Relaxed structures from a DFT study of Mo on Al's site in InAl7N8 (Cm)

They can include metastable forms and reference structures, such as a clean host or a free molecule. Learned potentials proposed many of the starting structures, and made any amorphous part.

A periodic cell (Al55In8MoN64, charge +3), relaxed in r2SCAN:
128
Lattice="-10.1702 -6.3149 -0.003 10.1702 -6.3149 0.003 0.0301 -6.3149 10.9582" pbc="T T T"
N -2.941 -9.469 0.01
Al -0.165 -9.454 0.017
N 1.936 -9.488 0.028
N -8.076 -6.294 0.019
N -3.17 -6.306 0.03
N 2.125 -6.313 0.007
Al 5.078 -6.302 0.034
N 7.039 -6.324 0.032
N -2.96 -3.172 0.015
Al -0.021 -3.177 0.032
N 1.931 -3.159 0.028
Al -2.556 -11.052 0.965
Mo 2.48 -11.049 0.96
N -0.63 -10.947 1.015
Al -7.617 -7.98 0.997
N -0.656 -7.992 1.021
Al -2.539 -7.886 0.969
Al 7.635 -7.907 0.979
N -5.76 -7.762 1.007
Al 2.58 -7.807 1.004
N 4.439 -7.787 1.023
N -5.838 -4.833 1.015
N 4.44 -4.846 1.019
Al -2.518 -4.741 0.963
Al 2.559 -4.739 0.963
N -0.652 -4.631 1.019
N -0.647 -1.716 1.027
N -3.164 -11.07 2.768
Al 5.103 -11.058 2.845
Al -0.121 -11.04 2.788
N 1.907 -11.042 2.76
N -8.266 -7.919 2.769
Al -5.088 -7.878 2.761
N -3.183 -7.872 2.762
Al -0.016 -7.901 2.766
N 1.909 -7.912 2.768
Al 5.097 -7.864 2.772
N 6.998 -7.881 2.773
N -3.192 -4.754 2.755
Al 5.083 -4.753 2.766
Al -0.004 -4.723 2.762
N 1.912 -4.72 2.763
Al -0.016 -1.613 2.774
N -0.711 -9.463 3.528
N -5.805 -6.307 3.517
N 4.377 -6.315 3.526
N -0.711 -3.168 3.526
Al 2.503 -12.712 3.718
Al -2.505 -12.637 3.668
N -0.569 -12.637 3.669
Al -7.573 -9.494 3.667
N -5.656 -9.467 3.66
Al -2.611 -9.466 3.665
N 4.51 -9.467 3.67
Al 7.579 -9.472 3.667
Al 2.621 -9.387 3.719
Al -2.49 -6.319 3.66
N -0.573 -6.315 3.664
Al 2.49 -6.298 3.669
In -5.063 -12.63 5.481
N -2.955 -12.632 5.489
Al -0.024 -12.633 5.533
N 1.933 -12.628 5.514
N -8.045 -9.471 5.485
Al -5.094 -9.475 5.516
N -3.148 -9.474 5.508
In 0.002 -9.475 5.493
N 2.118 -9.478 5.495
Al 5.086 -9.47 5.543
N 7.023 -9.474 5.508
In -5.058 -6.319 5.493
N -2.957 -6.317 5.482
Al -0.018 -6.316 5.516
N 1.937 -6.32 5.508
In 0.013 -3.16 5.479
Al -2.527 -14.209 6.435
Al 2.557 -14.213 6.435
Al -7.611 -11.053 6.41
Al -2.527 -11.054 6.435
Al 2.562 -11.051 6.448
Al 7.644 -11.054 6.433
Al -2.527 -7.896 6.432
Al 2.555 -7.894 6.436
N -0.649 -14.102 6.496
N -0.649 -11.166 6.5
N -5.738 -10.94 6.494
N 4.436 -10.94 6.496
N -5.739 -8.01 6.492
N 4.429 -8.004 6.498
N -0.65 -7.781 6.493
N -0.65 -4.85 6.489
N -3.17 -14.223 8.246
Al -0.002 -14.183 8.23
N 1.917 -14.186 8.247
N -8.255 -11.07 8.238
Al 0.007 -11.072 8.237
N 1.924 -11.072 8.25
Al 10.164 -11.067 8.221
Al -5.068 -11.035 8.22
N -3.167 -11.036 8.247
Al 5.092 -11.035 8.237
N 7.005 -11.034 8.243
Al -5.073 -7.904 8.222
N -3.166 -7.92 8.245
Al -0.002 -7.891 8.225
Al 5.093 -7.924 8.229
N 1.916 -7.881 8.252
Al 2.517 -15.781 9.037
Al -7.556 -12.637 9.035
N -0.694 -12.631 9.007
N -5.784 -9.48 9.003
N 4.395 -9.473 9.011
N -0.694 -6.317 8.977
Al -2.493 -15.787 9.117
N -0.559 -15.789 9.137
Al -2.575 -12.629 9.121
Al 2.619 -12.625 9.132
Al 7.572 -12.633 9.116
Al -2.467 -9.48 9.122
N -0.554 -9.475 9.15
Al 2.51 -9.483 9.131
N -5.662 -12.626 9.151
N 4.538 -12.635 9.151
In 5.171 -15.723 10.913
Al -5.039 -12.689 10.944
In 10.072 -12.669 10.935
In 0.042 -12.621 10.949
In -5.033 -15.792 10.953

A periodic cell (Al55In8MoN64, charge +1, atomic moments summing to 1.8 μB), relaxed in r2SCAN:
128
Lattice="-10.1702 -6.3149 -0.003 10.1702 -6.3149 0.003 0.0301 -6.3149 10.9582" pbc="T T T"
N -2.93 -9.478 0.01
Al -0.089 -9.431 0.008
Al -5.097 -6.345 0.017
N -3.16 -6.315 0.026
N 2.122 -6.292 0.006
Al 5.08 -6.313 0.037
N 7.038 -6.314 0.032
N -2.972 -3.161 0.009
Al -0.021 -3.167 0.039
N 1.93 -3.17 0.029
Al -2.508 -11.054 0.959
Mo 2.402 -11.013 0.969
N -0.581 -10.937 1.015
N -0.665 -7.99 1.022
Al -7.603 -7.95 0.965
Al -2.54 -7.886 0.964
Al 7.633 -7.902 0.966
N -5.734 -7.794 1.013
Al 2.567 -7.825 0.967
N 4.436 -7.782 1.018
N -5.752 -4.875 1.01
N 4.441 -4.852 1.019
Al -2.534 -4.738 0.956
Al 2.56 -4.732 0.962
N -0.66 -4.624 1.02
N -0.658 -1.703 1.023
N -3.155 -11.07 2.759
Al 5.081 -11.072 2.779
Al -0.057 -11.037 2.805
N -8.258 -7.908 2.763
Al -5.087 -7.878 2.76
N -3.178 -7.874 2.767
Al -0.01 -7.905 2.761
N 1.914 -7.913 2.765
Al 5.088 -7.875 2.764
N 6.995 -7.879 2.769
N -3.183 -4.756 2.76
Al 5.091 -4.755 2.76
Al -0.003 -4.719 2.759
N 1.914 -4.716 2.767
Al -0.009 -1.604 2.764
N 1.877 -11.028 2.892
N -0.714 -9.462 3.531
N -5.798 -6.317 3.527
N 4.384 -6.316 3.526
N -0.708 -3.162 3.525
Al 2.499 -12.668 3.71
Al -2.495 -12.638 3.661
N -0.575 -12.64 3.673
Al -7.568 -9.478 3.657
N -5.647 -9.474 3.664
Al -2.602 -9.466 3.66
N 4.516 -9.472 3.67
Al 7.575 -9.475 3.658
Al 2.613 -9.431 3.711
Al -2.489 -6.315 3.655
N -0.567 -6.312 3.665
Al 2.496 -6.306 3.659
In -5.062 -12.628 5.481
N -2.952 -12.629 5.487
Al -0.014 -12.631 5.527
N 1.939 -12.633 5.527
In -10.148 -9.471 5.475
N -8.035 -9.471 5.483
Al -5.089 -9.472 5.518
N -3.141 -9.472 5.507
In 0.018 -9.47 5.486
N 2.129 -9.465 5.509
Al 5.088 -9.473 5.527
N 7.033 -9.473 5.509
In -5.055 -6.316 5.485
N -2.948 -6.316 5.485
Al -0.007 -6.313 5.515
N 1.947 -6.312 5.507
Al -2.522 -14.206 6.434
Al 2.567 -14.209 6.436
Al -2.522 -11.051 6.436
Al 7.653 -11.053 6.436
Al -7.603 -11.047 6.426
Al 2.564 -11.047 6.446
Al -2.519 -7.893 6.435
Al 2.568 -7.889 6.439
N -0.646 -14.096 6.494
N -0.643 -11.162 6.498
N -5.728 -10.937 6.496
N 4.441 -10.938 6.495
N -5.727 -8.007 6.496
N 4.444 -8.007 6.496
N -0.643 -7.777 6.494
N -0.639 -4.848 6.492
N -3.16 -14.226 8.243
Al 0.004 -14.18 8.229
N 1.921 -14.174 8.234
N -8.244 -11.066 8.244
Al 0.009 -11.067 8.239
N 1.925 -11.065 8.248
Al 10.176 -11.065 8.232
Al -5.069 -11.032 8.231
N -3.16 -11.032 8.245
Al 5.095 -11.033 8.236
N 7.009 -11.034 8.244
Al -5.071 -7.909 8.234
N -3.159 -7.912 8.245
Al 0.008 -7.88 8.23
N 1.923 -7.882 8.238
Al 5.101 -7.917 8.233
N -0.693 -12.627 9.006
N -5.78 -9.473 9.003
N 4.4 -9.472 9.01
N -0.691 -6.312 8.99
Al -2.479 -15.787 9.12
N -0.562 -15.783 9.127
Al 2.511 -15.761 9.075
Al -7.544 -12.646 9.078
N -5.637 -12.632 9.135
Al -2.581 -12.629 9.129
Al 2.615 -12.62 9.134
N 4.537 -12.63 9.148
Al 7.588 -12.63 9.127
Al -2.474 -9.473 9.132
N -0.554 -9.469 9.148
Al 2.51 -9.474 9.136
N 1.912 -15.676 10.928
N -8.018 -12.71 10.919
In 0.005 -6.353 10.936
In -5.02 -15.8 10.952
In 0.041 -12.621 10.955
In -5.045 -9.469 10.95

A periodic cell (Al55In8MoN64, charge -1, atomic moments summing to 1.6 μB), relaxed in r2SCAN:
128
Lattice="-10.1702 -6.3149 -0.003 10.1702 -6.3149 0.003 0.0301 -6.3149 10.9582" pbc="T T T"
N -2.953 -9.477 -0.001
In 5.05 -9.499 0.039
Al -0.104 -9.427 0.004
Al -5.137 -6.37 0.004
In -10.023 -6.277 0.022
N -3.167 -6.324 0.013
In 0.028 -6.316 0.005
N 2.136 -6.332 0.024
Al 5.073 -6.319 0.038
N 7.024 -6.305 0.03
N -2.982 -3.153 0.009
Al -0.016 -3.151 0.039
N 1.932 -3.206 0.028
Al -7.59 -7.944 0.935
Al 7.647 -7.887 0.949
Al -2.555 -4.74 0.949
Al -2.525 -11.051 0.958
N -0.646 -10.911 1.031
N -0.699 -7.979 1.027
Al 2.566 -7.952 0.995
Al -2.564 -7.885 0.96
N -5.713 -7.837 1.019
N 4.454 -7.765 1.021
N -5.686 -4.932 1.002
N 4.433 -4.859 1.021
Al 2.553 -4.763 0.959
N -0.67 -4.62 1.01
N -0.642 -1.663 0.999
Mo 2.406 -10.85 1.08
N -3.178 -11.068 2.767
Al 5.069 -11.066 2.752
Al -0.073 -11.037 2.809
N -8.263 -7.917 2.755
Al -5.098 -7.877 2.76
N -3.191 -7.868 2.776
Al -0.029 -7.9 2.762
N 1.869 -7.862 2.793
Al 5.089 -7.875 2.761
N 7.001 -7.875 2.763
Al 10.158 -7.908 2.75
N -3.176 -4.756 2.768
Al 5.076 -4.755 2.761
Al -0.015 -4.715 2.751
N 1.904 -4.71 2.767
N 1.796 -11.049 3.013
N -0.742 -9.451 3.543
N -5.81 -6.316 3.527
N 4.376 -6.313 3.528
N -0.711 -3.155 3.518
Al -7.581 -9.472 3.648
Al 2.622 -9.45 3.599
N -0.601 -12.65 3.682
Al 2.474 -12.663 3.7
Al -2.506 -12.638 3.661
N -5.658 -9.474 3.671
Al -2.615 -9.463 3.663
N 4.553 -9.465 3.682
Al 7.569 -9.473 3.654
Al -2.498 -6.309 3.66
N -0.585 -6.3 3.672
Al 2.482 -6.3 3.658
In -5.067 -12.624 5.477
N -2.957 -12.625 5.492
Al -0.012 -12.627 5.522
N 1.938 -12.645 5.535
N -8.041 -9.47 5.48
Al -5.097 -9.47 5.519
N -3.151 -9.469 5.515
In 0.053 -9.463 5.471
N 2.16 -9.463 5.473
Al 5.087 -9.475 5.518
N 7.04 -9.475 5.513
In -5.065 -6.319 5.475
N -2.955 -6.317 5.492
Al -0.009 -6.317 5.517
N 1.944 -6.307 5.507
In 0.015 -3.156 5.475
Al -2.521 -14.207 6.433
Al 2.565 -14.21 6.437
Al 7.652 -11.055 6.441
Al -7.607 -11.047 6.426
Al -2.517 -11.046 6.436
Al 2.564 -11.042 6.43
Al -2.517 -7.893 6.441
Al 2.575 -7.902 6.414
N -0.648 -14.093 6.49
N -0.638 -11.152 6.492
N -5.729 -10.933 6.494
N 4.445 -10.942 6.494
N -5.726 -8.007 6.503
N 4.454 -8.008 6.487
N -0.642 -7.781 6.5
N -0.642 -4.851 6.495
N -3.157 -14.229 8.235
Al 0.001 -14.183 8.23
N 1.915 -14.175 8.216
N -8.246 -11.074 8.223
Al 0.011 -11.067 8.239
N 1.926 -11.072 8.243
Al -5.069 -11.028 8.234
N -3.153 -11.025 8.243
Al 5.092 -11.043 8.235
N 7.007 -11.045 8.245
N -3.156 -7.906 8.25
Al 0.016 -7.871 8.245
N 1.926 -7.902 8.196
Al 5.106 -7.92 8.222
Al 0.008 -4.757 8.24
Al 5.097 -14.229 8.252
N -0.692 -12.627 9.009
N -5.783 -9.475 9.012
N 4.397 -9.477 8.995
N -0.668 -6.309 9.036
Al -2.489 -15.791 9.116
N -0.589 -15.782 9.109
Al 2.489 -15.771 9.082
Al -7.529 -12.667 9.071
N -5.61 -12.64 9.093
Al -2.584 -12.63 9.132
Al 2.604 -12.635 9.146
N 4.529 -12.632 9.148
Al 7.616 -12.629 9.149
Al -2.476 -9.467 9.144
N -0.553 -9.472 9.147
Al 2.503 -9.473 9.132
N 1.818 -15.612 10.837
N -7.908 -12.807 10.839
In 5.137 -9.504 10.944

A periodic cell (Al55In8MoN64, charge -2, atomic moments summing to 3.8 μB), relaxed in r2SCAN:
128
Lattice="-10.1702 -6.3149 -0.003 10.1702 -6.3149 0.003 0.0301 -6.3149 10.9582" pbc="T T T"
In 0.074 -12.561 0.029
In 5.027 -9.498 0.008
Al -0.085 -9.448 0.027
Al -5.081 -6.365 0.011
N -3.127 -6.349 0
In 0.017 -6.333 0.014
N 2.124 -6.268 0.01
Al 5.05 -6.312 0.03
N 6.993 -6.312 0.023
N 1.918 -3.197 0.032
N -2.987 -3.148 0.001
Al -0.032 -3.15 0.041
Mo 2.535 -10.854 0.767
Al 7.63 -7.891 0.947
Al -2.582 -11.053 0.961
N -0.74 -10.915 1.047
N -0.716 -7.988 1.041
Al -7.613 -7.943 0.955
Al -2.564 -7.901 0.961
Al 2.544 -7.879 0.96
N -5.729 -7.819 1.016
N 4.438 -7.757 1.013
N -5.474 -4.937 1.037
N 4.423 -4.85 1.023
Al -2.584 -4.743 0.952
Al 2.54 -4.736 0.961
N -0.686 -4.623 1.008
N -0.663 -1.665 1.002
Al 10.154 -7.901 2.747
Al -0.026 -4.715 2.746
N -3.209 -11.07 2.779
Al -0.028 -11.029 2.774
N -8.268 -7.923 2.765
Al -5.105 -7.871 2.758
N -3.198 -7.874 2.777
Al -0.028 -7.91 2.759
N 1.878 -7.884 2.775
Al 5.071 -7.886 2.751
N 6.987 -7.877 2.764
Al -5.062 -4.769 2.78
N -3.141 -4.758 2.8
Al 5.056 -4.757 2.766
N 1.895 -4.712 2.77
N 1.809 -11.048 2.977
N -0.741 -9.457 3.539
N -5.802 -6.322 3.537
N 4.364 -6.323 3.524
N -0.707 -3.149 3.522
Al 2.589 -9.489 3.604
Al -2.504 -12.634 3.653
N -0.603 -12.646 3.673
Al 2.473 -12.623 3.657
Al -7.587 -9.471 3.653
N -5.665 -9.474 3.669
Al -2.612 -9.47 3.658
N 4.527 -9.476 3.67
Al 7.578 -9.469 3.659
Al -2.487 -6.32 3.664
N -0.575 -6.307 3.674
Al 2.472 -6.313 3.65
N -2.959 -12.629 5.488
Al -0.004 -12.627 5.511
N 1.941 -12.646 5.52
In -10.151 -9.471 5.477
N -8.04 -9.473 5.478
Al -5.1 -9.474 5.517
N -3.152 -9.473 5.512
In 0.046 -9.472 5.465
N 2.153 -9.458 5.48
Al 5.071 -9.471 5.51
N 7.029 -9.473 5.512
In -5.065 -6.317 5.477
N -2.954 -6.321 5.494
Al -0.01 -6.32 5.518
N 1.94 -6.307 5.499
In 5.102 -6.312 5.472
Al -2.523 -14.208 6.433
Al 2.566 -14.207 6.427
Al -2.518 -11.05 6.433
Al 7.642 -11.055 6.44
Al -7.611 -11.047 6.425
Al 2.554 -11.048 6.421
Al -2.516 -7.896 6.439
Al 2.565 -7.893 6.421
N -0.649 -14.092 6.492
N -0.641 -11.157 6.491
N -5.73 -10.94 6.491
N 4.436 -10.938 6.487
N -5.723 -8.006 6.487
N 4.445 -8.004 6.484
N -0.641 -7.786 6.499
N -0.653 -4.853 6.489
N -3.167 -14.231 8.231
Al 0.018 -14.2 8.238
N 1.926 -14.177 8.195
Al 5.098 -14.216 8.232
N -8.267 -11.066 8.201
Al 0.011 -11.07 8.237
N 1.921 -11.061 8.234
Al 10.166 -11.068 8.244
Al -5.07 -11.03 8.236
N -3.15 -11.035 8.24
Al 5.077 -11.035 8.23
N 6.989 -11.042 8.241
N -3.157 -7.902 8.241
Al 0.016 -7.867 8.247
N 1.924 -7.883 8.204
Al 5.092 -7.912 8.223
N -0.68 -12.634 9.004
N -5.76 -9.455 8.967
N 4.379 -9.471 8.988
N -0.69 -6.312 9.024
Al -2.5 -15.793 9.122
N -0.609 -15.793 9.112
Al 2.502 -15.784 9.126
Al -7.548 -12.622 9.113
N -5.618 -12.638 9.112
Al -2.568 -12.641 9.125
Al 2.588 -12.635 9.135
N 4.517 -12.625 9.136
Al 7.598 -12.626 9.143
Al -2.485 -9.468 9.141
N -0.56 -9.472 9.143
Al 2.485 -9.462 9.134
N 1.753 -15.405 10.79
N -8.01 -12.866 10.854
In 5.107 -9.491 10.94
N -2.962 -15.792 10.955

A periodic cell (Al55In8MoN64, atomic moments summing to 2.5 μB), relaxed in r2SCAN:
128
Lattice="-10.1702 -6.3149 -0.003 10.1702 -6.3149 0.003 0.0301 -6.3149 10.9582" pbc="T T T"
N -2.942 -9.482 0.01
In 5.088 -9.467 0.005
Al -0.076 -9.43 0.014
Al -5.091 -6.365 0.004
N -3.151 -6.326 0.019
In 0.019 -6.315 0.006
N 2.128 -6.301 0.018
Al 5.072 -6.314 0.041
N 7.028 -6.312 0.033
N -2.97 -3.159 0.009
Al -0.019 -3.164 0.042
N 1.93 -3.185 0.029
Al -7.604 -7.94 0.946
Al -2.507 -11.057 0.959
Mo 2.494 -10.953 1.022
N -0.599 -10.935 1.021
N -0.681 -7.99 1.029
Al -2.547 -7.891 0.965
Al 2.553 -7.881 0.979
Al 7.639 -7.897 0.961
N -5.727 -7.809 1.013
N 4.437 -7.775 1.02
N -5.667 -4.904 1.001
N 4.436 -4.854 1.024
Al -2.542 -4.741 0.955
Al 2.556 -4.741 0.963
N -0.664 -4.626 1.019
N -0.654 -1.692 1.016
N -3.164 -11.069 2.763
Al 5.088 -11.068 2.776
Al -0.056 -11.03 2.811
N -8.259 -7.91 2.761
Al -5.098 -7.875 2.76
N -3.189 -7.87 2.771
Al -0.02 -7.901 2.766
N 1.89 -7.887 2.782
Al 5.081 -7.876 2.762
N 6.995 -7.877 2.768
Al 10.162 -7.912 2.762
N -3.174 -4.756 2.769
Al 5.085 -4.755 2.762
Al -0.009 -4.717 2.759
N 1.909 -4.712 2.769
N 1.83 -11.024 2.969
N -0.734 -9.454 3.537
N -5.808 -6.313 3.524
N 4.379 -6.314 3.529
N -0.707 -3.156 3.527
Al 2.478 -12.653 3.704
Al -2.499 -12.637 3.662
N -0.587 -12.643 3.677
Al -7.575 -9.473 3.655
N -5.653 -9.474 3.668
Al -2.611 -9.463 3.662
N 4.528 -9.471 3.674
Al 7.576 -9.473 3.657
Al 2.604 -9.445 3.66
Al -2.492 -6.314 3.66
N -0.577 -6.306 3.673
Al 2.486 -6.304 3.661
In -5.064 -12.625 5.481
N -2.955 -12.627 5.49
Al -0.013 -12.63 5.526
N 1.938 -12.638 5.535
In -10.148 -9.473 5.477
N -8.036 -9.469 5.484
Al -5.095 -9.472 5.521
N -3.149 -9.471 5.511
In 0.039 -9.467 5.478
N 2.146 -9.456 5.5
Al 5.083 -9.473 5.52
N 7.035 -9.474 5.511
In -5.064 -6.317 5.48
N -2.956 -6.317 5.49
Al -0.007 -6.313 5.519
N 1.947 -6.308 5.511
Al -2.523 -14.207 6.435
Al 2.563 -14.208 6.44
Al 7.65 -11.055 6.44
Al -7.607 -11.046 6.432
Al -2.519 -11.048 6.436
Al 2.564 -11.042 6.439
Al -2.521 -7.894 6.439
Al 2.572 -7.893 6.433
N -0.648 -14.097 6.494
N -0.641 -11.157 6.495
N -5.73 -10.935 6.497
N 4.444 -10.939 6.495
N -5.729 -8.007 6.498
N 4.45 -8.006 6.493
N -0.645 -7.779 6.494
N -0.643 -4.849 6.496
N -3.158 -14.229 8.242
Al 0.006 -14.185 8.232
N 1.92 -14.175 8.229
Al 5.094 -14.227 8.242
N -8.246 -11.07 8.24
Al 0.012 -11.066 8.239
N 1.926 -11.068 8.246
Al -5.071 -11.033 8.235
N -3.156 -11.032 8.245
Al 5.091 -11.038 8.236
N 7.006 -11.038 8.247
N -3.161 -7.912 8.248
Al 0.013 -7.877 8.232
N 1.925 -7.891 8.22
Al 5.102 -7.919 8.229
Al 0.007 -4.755 8.236
N -0.687 -12.627 9.008
N -5.784 -9.476 9.007
N 4.4 -9.474 9.006
N -0.688 -6.314 9.006
Al -2.481 -15.79 9.124
N -0.572 -15.784 9.126
Al 2.494 -15.766 9.095
Al -7.544 -12.656 9.088
N -5.625 -12.639 9.121
Al -2.574 -12.632 9.13
Al 2.609 -12.626 9.143
N 4.534 -12.632 9.15
Al 7.595 -12.631 9.137
Al -2.473 -9.473 9.137
N -0.552 -9.469 9.148
Al 2.506 -9.473 9.134
N 1.871 -15.629 10.895
N -7.988 -12.757 10.882
In -10.1 -12.646 10.946
In 5.143 -9.495 10.954

A periodic cell (Al55In8MoN64, charge +2, atomic moments summing to 0.9 μB), relaxed in r2SCAN:
128
Lattice="-10.1702 -6.3149 -0.003 10.1702 -6.3149 0.003 0.0301 -6.3149 10.9582" pbc="T T T"
N -2.94 -9.474 0.008
Al -0.116 -9.446 0.015
N 1.894 -9.427 0.019
Al -5.08 -6.359 0.002
N -3.165 -6.312 0.027
N 2.124 -6.31 0.006
Al 5.08 -6.309 0.038
N 7.04 -6.32 0.031
N -2.965 -3.169 0.011
Al -0.021 -3.175 0.034
N 1.931 -3.168 0.026
Mo 2.447 -11.066 0.948
Al -2.534 -11.052 0.961
N -0.61 -10.944 1.015
Al -7.614 -7.971 0.984
N -0.662 -7.992 1.022
Al -2.54 -7.889 0.965
Al 7.633 -7.907 0.969
N -5.749 -7.781 1.009
Al 2.575 -7.83 0.985
N 4.442 -7.788 1.017
N -5.792 -4.862 1.013
N 4.438 -4.849 1.018
Al -2.526 -4.741 0.961
Al 2.559 -4.741 0.959
N -0.656 -4.63 1.019
N -0.649 -1.711 1.023
N -3.159 -11.07 2.763
Al 5.086 -11.073 2.811
Al -0.079 -11.037 2.792
N 1.892 -11.009 2.817
N -8.263 -7.914 2.767
Al -5.091 -7.88 2.761
N -3.182 -7.873 2.763
Al -0.008 -7.906 2.763
N 1.915 -7.904 2.768
Al 5.094 -7.868 2.764
N 7 -7.881 2.768
N -3.191 -4.756 2.757
Al 5.089 -4.755 2.761
Al -0.003 -4.722 2.761
N 1.914 -4.718 2.761
Al -0.012 -1.607 2.769
N -0.715 -9.464 3.529
N -5.805 -6.316 3.525
N 4.382 -6.314 3.525
N -0.71 -3.164 3.524
Al 2.496 -12.681 3.705
Al -2.502 -12.637 3.664
N -0.574 -12.638 3.669
Al -7.573 -9.487 3.665
N -5.654 -9.474 3.661
Al -2.608 -9.466 3.662
N 4.52 -9.468 3.666
Al 7.576 -9.475 3.661
Al 2.622 -9.408 3.704
Al -2.489 -6.317 3.657
N -0.57 -6.316 3.664
Al 2.495 -6.3 3.665
In -5.06 -12.63 5.478
N -2.951 -12.631 5.49
Al -0.018 -12.632 5.527
N 1.936 -12.628 5.516
N -8.039 -9.467 5.487
Al -5.091 -9.473 5.516
N -3.142 -9.473 5.509
In 0.016 -9.471 5.486
N 2.128 -9.473 5.498
Al 5.089 -9.474 5.53
N 7.031 -9.475 5.508
In -5.058 -6.318 5.485
N -2.951 -6.315 5.483
Al -0.008 -6.315 5.515
N 1.947 -6.317 5.51
In 0.019 -3.16 5.477
Al -2.521 -14.21 6.434
Al 2.564 -14.208 6.438
Al -2.522 -11.052 6.435
Al 7.651 -11.054 6.435
Al -7.606 -11.048 6.418
Al 2.569 -11.049 6.446
Al -2.522 -7.893 6.433
Al 2.565 -7.896 6.435
N -0.645 -14.1 6.493
N -0.644 -11.164 6.497
N -5.731 -10.939 6.493
N 4.444 -10.94 6.497
N -5.732 -8.008 6.494
N 4.441 -8.007 6.495
N -0.645 -7.78 6.491
N -0.643 -4.85 6.49
N -3.164 -14.224 8.244
Al 0 -14.185 8.23
N 1.918 -14.183 8.245
N -8.248 -11.067 8.24
Al 0.009 -11.07 8.236
N 1.925 -11.071 8.248
Al -5.07 -11.031 8.226
N -3.164 -11.034 8.245
Al 5.095 -11.038 8.239
N 7.009 -11.036 8.244
Al -5.074 -7.908 8.229
N -3.162 -7.919 8.244
Al 0.006 -7.886 8.225
N 1.923 -7.884 8.244
Al 5.098 -7.922 8.23
Al 0.002 -4.752 8.223
Al -7.546 -12.64 9.046
N -0.692 -12.63 9.004
N -5.784 -9.476 9.004
N 4.4 -9.474 9.008
N -0.689 -6.317 8.983
Al -2.485 -15.788 9.119
N -0.561 -15.788 9.133
Al 2.51 -15.774 9.07
N -5.645 -12.63 9.142
Al -2.576 -12.629 9.125
Al 2.62 -12.625 9.132
Al 7.58 -12.634 9.122
Al -2.469 -9.477 9.128
N -0.551 -9.472 9.147
Al 2.513 -9.482 9.13
N 4.539 -12.635 9.153
N -8.017 -12.669 10.938
In 10.122 -12.664 10.94
In -5.027 -9.452 10.933
In -5.029 -15.797 10.954
In 0.041 -12.624 10.953

A periodic cell (Al27In4MoN32, charge +3), relaxed in HSE06:
64
Lattice="-5.0701 6.3149 5.4776 5.0701 6.3149 -5.4776 -5.1002 6.3149 -5.4806" pbc="T T T"
Al -0.038 11.036 -8.201
Al -2.604 9.474 -7.394
N -0.733 9.467 -7.429
Al -2.521 12.622 -7.3
N -0.592 12.628 -7.291
Al -2.621 15.794 -7.298
In 0.048 9.539 -5.528
N 2.124 9.462 -5.461
In -5.087 12.634 -5.478
N -2.986 12.628 -5.477
N -3.171 15.792 -5.454
N -2.991 6.349 -5.447
N 1.917 6.319 -5.447
N -3.148 9.445 -5.44
Al -0.038 12.645 -5.434
Al -5.118 15.777 -5.426
N -0.758 7.807 -4.47
Mo -2.593 7.898 -4.522
Al 2.538 7.89 -4.512
N -5.727 7.991 -4.47
N -5.751 10.949 -4.468
Al -2.519 11.132 -4.479
N -0.659 11.149 -4.465
Al -2.549 14.207 -4.525
N -5.757 14.311 -4.468
N -5.754 17.248 -4.461
N -3.191 4.708 -2.705
Al -0.019 4.761 -2.723
N 1.893 4.756 -2.711
Al -5.2 7.904 -2.702
N -3.173 7.904 -2.741
N 1.893 7.878 -2.716
Al -5.107 11.026 -2.726
N -3.189 11.036 -2.711
Al -0.005 11.071 -2.723
Al -5.098 14.226 -2.734
N -3.19 14.225 -2.718
Al 0.007 7.888 -2.637
N -0.723 6.325 -1.96
N -5.8 9.473 -1.951
N -0.716 12.629 -1.971
Al -7.57 12.631 -1.913
Al -2.501 3.134 -1.833
N -0.578 3.163 -1.819
Al -2.587 6.234 -1.769
N -0.58 9.48 -1.811
Al -2.471 9.558 -1.77
N -5.674 12.631 -1.81
Al -2.613 12.648 -1.836
Al -0.141 3.169 0.022
N -3.158 6.312 0.033
In -5.083 9.469 0.002
N -2.978 9.473 0.012
Al -5.065 12.57 -0.012
In -0.098 12.6 -0.022
Al -2.53 7.893 0.944
Al -2.531 4.741 0.967
N -5.744 7.791 1.011
Al -7.609 10.972 0.998
Al -2.543 11.043 0.965
N -5.751 11.181 1.006
Al -5.092 7.88 2.745
N -3.167 4.756 2.774
N -3.174 7.875 2.763

A periodic cell (Al27In4MoN32, charge +2, net moment 1 μB), relaxed in HSE06:
64
Lattice="-5.0701 6.3149 5.4776 5.0701 6.3149 -5.4776 -5.1002 6.3149 -5.4806" pbc="T T T"
Al -0.033 11.036 -8.197
Al -2.611 9.485 -7.363
N -0.733 9.471 -7.429
Al -2.518 12.628 -7.299
N -0.594 12.627 -7.289
Al -2.622 15.79 -7.301
In 0.032 9.499 -5.509
N 2.124 9.465 -5.464
In -5.084 12.636 -5.478
N -2.982 12.637 -5.475
N -3.166 15.784 -5.452
N 1.929 6.32 -5.447
N -3.187 9.505 -5.448
Al -0.035 12.636 -5.434
Al -5.113 15.777 -5.431
N -0.707 7.781 -4.472
Mo -2.622 7.881 -4.535
Al 2.553 7.893 -4.516
N -5.705 7.995 -4.47
N -5.753 10.953 -4.466
Al -2.522 11.115 -4.497
N -0.654 11.147 -4.468
Al -2.543 14.207 -4.522
N -5.753 14.314 -4.466
N -5.745 17.253 -4.463
N -3.186 4.719 -2.706
Al -0.019 4.76 -2.723
N 1.896 4.762 -2.711
Al -5.165 7.907 -2.693
N -3.192 7.937 -2.682
Al -0.002 7.874 -2.674
N 1.9 7.877 -2.719
Al -5.098 11.027 -2.726
N -3.179 11.039 -2.71
Al -0.005 11.068 -2.726
Al -5.096 14.228 -2.73
N -3.185 14.229 -2.715
N -0.722 6.319 -1.953
N -5.802 9.476 -1.951
N -0.708 12.629 -1.966
Al -7.563 12.624 -1.904
Al -2.499 3.145 -1.829
N -0.581 3.162 -1.823
Al -2.595 6.268 -1.778
Al -2.471 9.535 -1.776
N -0.57 9.475 -1.812
N -5.661 12.629 -1.815
Al -2.607 12.644 -1.833
Al -0.099 3.181 0.019
N -3.155 6.317 0.037
In -5.071 9.467 -0.002
N -2.967 9.479 0.021
N -8.031 12.603 -0.007
Al -5.068 12.589 0.005
In -0.055 12.602 -0.021
Al -2.53 4.739 0.961
N -5.736 7.789 1.011
Al -2.527 7.898 0.952
Al -7.602 10.979 0.988
Al -2.533 11.05 0.966
N -5.738 11.167 1.006
Al -5.087 7.88 2.749
N -3.166 4.752 2.765
N -3.168 7.879 2.77
